Relaxed surfaces of SiTe7Y6 (P-1)

Miller indices refer to the conventional cell with roughly a = 7.4 Å, b = 7.4 Å, c = 8.6 Å, alpha = 90.0°, beta = 106.8°, gamma = 99.6°. A slab's termination, or an adsorbate's site, needn't be the most stable one. Unless it was free, the lattice is the bulk crystal's, which may come from another functional.

A (120) slab with H added as an adsorbate (HSi3Te21Y18), relaxed in r2SCAN with the first 27 atoms held:
43
Lattice="8.6599 0 0 4.1236 17.3703 0 0 0 21.7425" pbc="T T F"
Te 2.072 6.536 5.943
Te 2.014 2.412 6.013
Te 6.473 2.217 6.499
Te 6.333 10.75 6.492
Te 6.299 15.207 6.51
Te 10.814 15.254 6.482
Y 0.16 0.038 6.59
Te 10.788 10.671 6.56
Y 4.312 4.396 6.657
Y 8.531 4.461 6.66
Si 6.4 6.478 6.688
Y 4.327 8.475 6.687
Y 8.449 8.551 6.752
Y 4.188 13.05 6.801
Y 10.722 15.086 9.514
Te 8.506 17.276 9.529
Te 0.095 0.062 9.571
Te 4.203 4.297 9.608
Te 8.706 4.34 9.635
Y 6.463 6.459 9.569
Si 4.186 13.004 9.621
Te 8.516 13.004 9.621
Y 6.312 15.073 9.552
Te 4.154 8.575 9.671
Te 8.526 8.732 9.713
Y 6.311 10.921 9.728
Y 10.72 10.935 9.69
Y 6.439 2.144 9.587
Y 4.184 12.965 12.42
Y 4.429 0.096 12.462
Y 8.597 0.177 12.523
Si 6.513 2.278 12.538
Y 4.294 4.252 12.57
Y 8.688 4.326 12.578
Y 4.118 8.654 12.641
Te 6.431 6.415 12.727
Te 10.735 10.821 12.738
Te 10.695 15.285 12.746
Te 6.245 15.379 12.683
Te 6.238 10.788 12.772
Te 2.175 2.132 13.316
Te 2.226 6.308 13.309
H 6.501 0.965 13.399

A (120) slab with H added as an adsorbate (HSi3Te21Y18), relaxed in r2SCAN with the first 27 atoms held:
43
Lattice="8.6599 0 0 4.1236 17.3703 0 0 0 21.7425" pbc="T T F"
Te 2.072 6.536 5.943
Te 2.014 2.412 6.013
Te 6.473 2.217 6.499
Te 6.333 10.75 6.492
Te 6.299 15.207 6.51
Te 10.814 15.254 6.482
Y 0.16 0.038 6.59
Te 10.788 10.671 6.56
Y 4.312 4.396 6.657
Y 8.531 4.461 6.66
Si 6.4 6.478 6.688
Y 4.327 8.475 6.687
Y 8.449 8.551 6.752
Y 4.188 13.05 6.801
Y 10.722 15.086 9.514
Te 8.506 17.276 9.529
Te 0.095 0.062 9.571
Te 4.203 4.297 9.608
Te 8.706 4.34 9.635
Y 6.463 6.459 9.569
Si 4.186 13.004 9.621
Te 8.516 13.004 9.621
Y 6.312 15.073 9.552
Te 4.154 8.575 9.671
Te 8.526 8.732 9.713
Y 6.311 10.921 9.728
Y 10.72 10.935 9.69
Y 6.447 2.177 9.674
H 4.169 14.4 10.365
Y 4.466 0.094 12.483
Y 8.582 0.165 12.549
Si 6.517 2.157 12.545
Y 4.193 12.95 12.474
Y 4.38 4.173 12.573
Y 8.596 4.239 12.577
Y 4.092 8.589 12.643
Te 6.44 6.418 12.741
Te 10.744 10.809 12.725
Te 10.7 15.245 12.737
Te 6.254 15.324 12.668
Te 6.221 10.76 12.757
Te 2.241 6.225 13.222
Te 2.182 2.094 13.324

A (120) slab with H added as an adsorbate (HSi3Te21Y18), relaxed in r2SCAN with the first 27 atoms held:
43
Lattice="8.6599 0 0 4.1236 17.3703 0 0 0 21.7425" pbc="T T F"
Te 2.072 6.536 5.943
Te 2.014 2.412 6.013
Te 6.473 2.217 6.499
Te 6.333 10.75 6.492
Te 6.299 15.207 6.51
Te 10.814 15.254 6.482
Y 0.16 0.038 6.59
Te 10.788 10.671 6.56
Y 4.312 4.396 6.657
Y 8.531 4.461 6.66
Si 6.4 6.478 6.688
Y 4.327 8.475 6.687
Y 8.449 8.551 6.752
Y 4.188 13.05 6.801
Y 10.722 15.086 9.514
Te 8.506 17.276 9.529
Te 0.095 0.062 9.571
Te 4.203 4.297 9.608
Te 8.706 4.34 9.635
Y 6.463 6.459 9.569
Si 4.186 13.004 9.621
Te 8.516 13.004 9.621
Y 6.312 15.073 9.552
Te 4.154 8.575 9.671
Te 8.526 8.732 9.713
Y 6.311 10.921 9.728
Y 10.72 10.935 9.69
Y 6.444 2.162 9.657
Y 4.14 13.175 12.389
Y 4.434 0.098 12.471
Y 8.566 0.14 12.535
Si 6.496 2.132 12.547
Y 4.366 4.094 12.563
Y 8.564 4.146 12.564
Y 4.027 8.281 12.617
Te 6.267 15.325 12.699
Te 6.426 6.376 12.753
Te 10.969 10.76 12.778
Te 10.646 15.258 12.769
Te 6.031 10.724 12.923
H 7.702 10.709 13.001
Te 2.152 2.067 13.311
Te 2.18 6.125 13.338

A (120) slab with H added as an adsorbate (HSi3Te21Y18), relaxed in r2SCAN with the first 27 atoms held:
43
Lattice="8.6599 0 0 4.1236 17.3703 0 0 0 21.7425" pbc="T T F"
Te 2.072 6.536 5.943
Te 2.014 2.412 6.013
Te 6.473 2.217 6.499
Te 6.333 10.75 6.492
Te 6.299 15.207 6.51
Te 10.814 15.254 6.482
Y 0.16 0.038 6.59
Te 10.788 10.671 6.56
Y 4.312 4.396 6.657
Y 8.531 4.461 6.66
Si 6.4 6.478 6.688
Y 4.327 8.475 6.687
Y 8.449 8.551 6.752
Y 4.188 13.05 6.801
Y 10.722 15.086 9.514
Te 8.506 17.276 9.529
Te 0.095 0.062 9.571
Te 4.203 4.297 9.608
Te 8.706 4.34 9.635
Y 6.463 6.459 9.569
Si 4.186 13.004 9.621
Te 8.516 13.004 9.621
Y 6.312 15.073 9.552
Te 4.154 8.575 9.671
Te 8.526 8.732 9.713
Y 6.311 10.921 9.728
Y 10.72 10.935 9.69
Y 6.442 2.134 9.64
Y 4.182 13.002 12.411
Y 4.419 0.04 12.473
Y 8.579 0.111 12.535
Si 6.473 2.093 12.53
Y 4.41 4.037 12.516
Y 8.448 4.087 12.54
Y 4.293 8.776 12.611
Te 6.252 15.325 12.693
Te 6.377 6.359 12.791
Te 10.794 10.786 12.76
Te 6.334 10.869 12.783
Te 10.679 15.243 12.765
Te 2.165 6.313 13.11
Te 2.133 2.126 13.353
H 2.452 6.011 14.723
